Relaxed surfaces of BaMgPtPdO6 (P-31m)

Miller indices refer to the conventional cell with roughly a = 5.2 Å, c = 12.5 Å. A slab's termination, or an adsorbate's site, needn't be the most stable one. Unless it was free, the lattice is the bulk crystal's, which may come from another functional.

A (0001) slab (4 Ba, 4 Mg, 24 O, 4 Pd and 4 Pt atoms), relaxed in r2SCAN with the first 14 atoms held:
40
Lattice="5.2119 0 0 0 9.0273 0 0 0 28.3738" pbc="T T F"
O 3.435 0 12.095
O 0.888 1.539 12.095
O 3.494 2.975 12.095
O 0.829 4.514 12.095
O 3.494 6.052 12.095
O 0.888 7.489 12.095
Ba 0 0 14.172
Ba 2.606 4.514 14.172
O 3.445 0 16.254
O 0.883 1.53 16.254
O 3.489 2.984 16.254
O 0.839 4.514 16.254
O 3.489 6.044 16.254
O 0.883 7.497 16.254
Ba 5.199 0 8.265
O 1.748 0 9.954
O 4.331 1.507 9.976
O 1.692 2.919 9.973
O 4.447 4.514 9.989
O 1.692 6.109 9.973
O 4.331 7.52 9.976
Mg 2.609 4.514 10.82
Pd 2.598 1.512 11.046
Pd 0.007 3.017 11.039
Pd 0.007 6.011 11.039
Pd 2.598 7.516 11.046
Mg 5.206 0 11.154
Mg 2.602 4.514 17.202
Pt 2.61 1.497 17.321
Pt 5.206 3.002 17.313
Pt 5.206 6.025 17.313
Pt 2.61 7.53 17.321
Mg 5.211 0 17.55
O 1.822 0 18.382
O 4.301 1.588 18.402
O 1.731 3.013 18.391
O 4.352 4.514 18.414
O 1.731 6.014 18.391
O 4.301 7.44 18.402
Ba 2.599 4.514 20.112

A (10-14) slab (8 Ba, 8 Mg, 48 O, 8 Pd and 8 Pt atoms), relaxed in r2SCAN with the first 28 atoms held:
80
Lattice="5.2119 0 0 0 22.0015 0 0 0 25.2931" pbc="T T F"
O 3.494 16.351 11.347
O 3.489 1.615 11.354
Mg 2.606 3.482 11.357
O 1.723 5.348 11.36
Ba 0 8.987 11.363
O 1.718 12.615 11.367
Mg 2.606 14.483 11.357
Ba 0 19.979 11.351
O 0.883 0.423 12.185
Pt 0 2.247 12.217
O 4.373 4.093 12.234
O 4.324 11.436 12.188
Pd 0 13.248 12.217
O 0.829 15.088 12.226
Pt 2.606 1.013 13.076
O 1.723 2.837 13.108
O 1.777 10.173 13.067
Pd 2.606 12.013 13.076
O 3.494 13.826 13.106
O 3.445 21.169 13.059
O 4.329 1.645 13.939
Ba 2.606 5.283 13.942
O 4.324 8.911 13.946
Mg 0 10.779 13.936
O 0.888 12.647 13.926
Ba 2.606 16.275 13.93
O 0.883 19.913 13.933
Mg 0 21.78 13.936
O 3.32 6.894 7.998
O 1.884 17.795 7.978
O 4.733 9.018 8.394
Pd 2.383 19.733 8.533
Mg 0.006 7.052 8.569
Pt 2.925 8.835 8.631
Mg 0.018 17.985 8.63
O 0.549 19.929 8.605
O 0.902 5.284 8.777
O 4.286 16.235 8.795
O 3.313 21.321 8.791
Ba 2.629 1.627 8.924
Ba 2.601 12.677 8.926
O 1.931 10.344 8.991
O 3.481 4.151 9.6
Pt 2.583 5.987 9.627
O 1.62 7.731 9.647
O 1.709 15.121 9.603
Pd 2.615 16.938 9.631
O 3.558 18.68 9.679
O 0.835 2.85 10.475
Pt -0.001 4.727 10.485
O 4.352 6.558 10.474
O 4.377 13.844 10.484
Pd 5.203 15.705 10.491
O 0.863 17.518 10.487
O 1.771 0.41 14.818
O 1.743 7.744 14.806
Pd 2.615 9.557 14.802
O 3.441 11.418 14.809
O 3.466 18.704 14.819
Pt 2.606 20.534 14.808
O 4.26 6.581 15.614
O 0.986 17.53 15.646
Pd 5.203 8.323 15.662
O 0.897 10.141 15.69
Pt 0.023 19.275 15.666
O 4.337 21.11 15.693
O 0.675 14.918 16.302
Ba 5.189 1.633 16.369
Ba 0.005 12.585 16.368
O 4.505 3.94 16.502
O 3.532 9.027 16.498
O 1.704 19.977 16.516
O 2.056 5.332 16.689
Mg 2.588 7.276 16.663
Pt 4.893 16.427 16.662
Mg 2.6 18.209 16.724
Pd 0.223 5.528 16.76
O 3.084 16.243 16.899
O 0.722 7.466 17.315
O 4.498 18.367 17.295

A (0001) slab (2 Ba, 2 Mg, 12 O, 2 Pd and 2 Pt atoms), relaxed in r2SCAN with the first 7 atoms held:
20
Lattice="5.2119 0 0 -2.6059 4.5136 0 0 0 26.2918" pbc="T T F"
Ba 0 0 12.12
O 1.777 0 14.196
O -0.888 1.539 14.196
O 1.718 2.975 14.196
Mg 0 0 15.256
Pd 2.606 1.505 15.256
Pd 0 3.009 15.256
O 3.342 0 8.121
O 0.935 1.62 8.121
O -1.671 2.894 8.121
Mg 0 0 8.808
Pt 2.606 1.505 9.161
Pt 0 3.009 9.161
O 1.711 0 10.185
O -0.856 1.482 10.185
O 1.75 3.031 10.185
O 3.461 0 16.364
O 0.875 1.516 16.364
O -1.731 2.997 16.364
Ba 0 0 18.188

A (11-24) slab (12 Ba, 12 Mg, 72 O, 12 Pd and 12 Pt atoms), relaxed in r2SCAN with the first 42 atoms held:
120
Lattice="9.0273 0 0 0 16.3327 0 0 0 27.1867" pbc="T T F"
O 4.514 0.287 11.262
O 0 14.382 11.912
O 2.984 14.41 11.946
O 6.044 14.41 11.946
Mg 0 0 12.59
Pt 3.009 0 12.59
Pt 6.018 0 12.59
Ba 4.514 4.089 12.585
O 1.539 6.784 12.583
O 4.514 6.821 12.628
O 7.489 6.784 12.583
Mg 0 8.166 12.59
Pd 3.009 8.166 12.59
Pd 6.018 8.166 12.59
O 1.539 9.549 12.598
O 4.514 9.511 12.552
O 7.489 9.549 12.598
Ba 4.514 12.244 12.595
O 2.984 1.922 13.234
O 6.044 1.922 13.234
O 0 1.951 13.268
O 4.514 16.045 13.919
O 1.53 16.073 13.953
O 7.497 16.073 13.953
Pt 1.505 1.663 14.596
Mg 4.514 1.663 14.596
Pt 7.523 1.663 14.596
Ba 0 5.752 14.592
O 2.975 8.447 14.589
O 6.052 8.447 14.589
O 0 8.485 14.634
Pd 1.505 9.829 14.596
Mg 4.514 9.829 14.596
Pd 7.523 9.829 14.596
O 0 11.174 14.559
O 2.975 11.212 14.604
O 6.052 11.212 14.604
Ba 0 13.907 14.601
O 1.53 3.586 15.24
O 7.497 3.586 15.24
O 4.514 3.614 15.274
O 0 1.376 15.925
O 1.729 12.746 7.379
O 6.54 11.041 7.898
Ba 5.09 9.043 8.419
O 7.521 3.493 8.519
Mg 0.2 13.212 8.469
Mg 0.022 4.803 8.582
O 4.493 6.028 8.618
O 1.576 6.064 8.629
O 7.441 6.127 8.612
Pd 6.038 4.704 8.736
O 3.262 10.717 8.681
Pt 3.111 12.652 8.686
O 1.53 3.319 8.796
Pd 3.005 4.668 8.794
Pt 5.933 12.535 8.793
O 4.52 3.377 8.886
Ba 3.134 1.208 9.075
O 6.05 14.578 9.177
O 2.982 14.748 9.17
O 0.021 14.986 9.27
O 7.73 12.706 9.701
Ba 1.148 10.108 10.044
O 1.473 12.724 10.046
O 4.511 12.721 10.103
O 9.025 7.781 10.535
Pt 7.535 14.567 10.531
Mg 4.544 14.722 10.494
Ba 8.555 2.469 10.584
O 6.032 5.13 10.639
Pd 1.485 6.463 10.599
Pd 7.518 6.485 10.59
Mg 4.485 6.595 10.558
O 2.921 7.912 10.577
O 6.056 7.885 10.59
Pt 1.514 14.631 10.58
O 2.988 5.134 10.677
O 9.001 5.134 10.657
O 7.477 0.148 11.219
O 1.549 0.261 11.177
O 2.973 1.392 16.003
O 6.067 1.508 15.988
O 1.522 12.829 16.512
O 4.543 12.846 16.534
Pt 3.012 3.374 16.592
Pt 6.011 3.447 16.638
Ba 4.438 7.447 16.581
O 1.601 10.091 16.574
O 7.467 10.09 16.625
O 4.526 10.174 16.648
Mg 0.039 11.359 16.643
Pd 3.022 11.501 16.59
Pd 6.012 11.499 16.589
O 7.503 12.844 16.553
Ba 5.038 15.487 16.557
Mg 8.952 3.323 16.705
O 9.003 5.319 17.141
O 3.038 5.28 17.162
O 5.825 5.353 17.252
O 4.504 3.099 17.93
Ba 1.39 0.378 18.043
O 1.548 3.317 17.978
O 7.446 3.548 18.058
O 8.996 14.593 18.329
Pt 7.461 5.645 18.375
Pd 1.493 13.293 18.412
O 2.961 14.649 18.372
Pt 1.493 5.299 18.504
Pd 7.489 13.274 18.476
O 6.077 11.808 18.608
O 2.926 11.912 18.565
O 9.015 11.92 18.601
Mg 4.469 13.179 18.59
Mg 4.384 4.913 18.684
O 5.999 14.479 18.679
O 6.578 7.186 18.987
Ba 7.543 9.559 19.074
O 0.006 5.864 19.574
O 2.916 5.652 19.733

A (10-13) slab (8 Ba, 8 Mg, 48 O, 8 Pd and 8 Pt atoms), relaxed in r2SCAN with the first 30 atoms held:
80
Lattice="5.2119 0 0 2.6059 18.4785 0 0 0 27.8147" pbc="T T F"
Pd 2.606 18.346 11.725
O 6.93 16.548 11.949
O 4.329 10.404 11.979
Mg 5.212 8.556 12.236
O 3.494 0.564 12.524
O 6.095 6.707 12.494
Pd 5.212 17.244 12.748
Ba 2.606 3.104 12.999
O 1.767 9.283 13.02
O 4.383 15.42 12.996
Pt 2.606 7.453 13.26
O 3.489 5.642 13.483
O 3.494 17.99 13.501
Mg 2.606 16.141 13.772
O 6.93 14.293 14.043
O 4.329 8.162 14.061
Pt 5.212 6.351 14.284
O 0.839 4.521 14.524
Ba 5.212 10.7 14.545
O 6.041 16.862 14.548
Pd 5.212 15.039 14.796
O 4.324 13.24 15.02
O 1.723 7.097 15.05
Mg 2.606 5.248 15.308
O 3.489 3.4 15.565
O 3.494 15.735 15.595
Pd 2.606 13.936 15.82
O 4.373 5.976 16.091
O 1.777 12.113 16.067
Ba 2.606 18.275 16.07
O 4.269 2.641 8.124
O 5.913 11.476 8.422
O 2.138 13.615 8.433
Ba 5.122 17.436 8.552
Pt 5.555 13.489 8.761
O 3.083 5.238 8.909
O 1.751 1.484 8.963
Pd 2.675 3.41 8.958
Mg 2.607 11.677 8.954
O 4.584 15.041 8.971
O 3.516 9.985 9.439
Pd 5.25 2.141 9.758
Ba 5.302 6.263 9.818
O 4.379 0.251 9.905
O 0.952 3.867 9.851
O 4.23 12.537 9.886
Pt 5.191 10.813 10.173
O 6.089 9.028 10.409
O 3.543 2.821 10.587
Mg 2.617 0.993 10.749
O 1.754 11.517 10.903
O 4.326 17.616 10.969
Pt 2.607 9.683 11.202
Ba 2.724 14.122 11.284
O 0.857 1.658 11.548
O 3.442 7.852 11.467
Pt 5.22 4.119 16.344
O 0.862 2.295 16.609
O 6.085 14.641 16.568
Mg 5.197 12.748 16.825
O 4.215 10.932 16.964
O 1.734 4.732 17.127
Ba 3.499 8.179 17.09
Pt 2.641 2.977 17.357
O 3.618 1.243 17.62
O 3.444 13.558 17.611
Pd 2.6 11.754 17.879
O 4.315 3.783 18.102
O 1.72 9.924 18.246
Mg 5.224 2.088 18.577
O 5.897 17.254 18.565
O 6.119 12.498 18.664
Pt 2.29 0.298 18.755
Ba 5.208 14.92 18.964
O 0.505 0.158 19.114
O 1.922 2.299 19.096
Pd 5.207 10.684 19.054
O 4.331 8.927 19.458
O 3.507 11.566 19.683
Mg 2.717 9.822 19.915
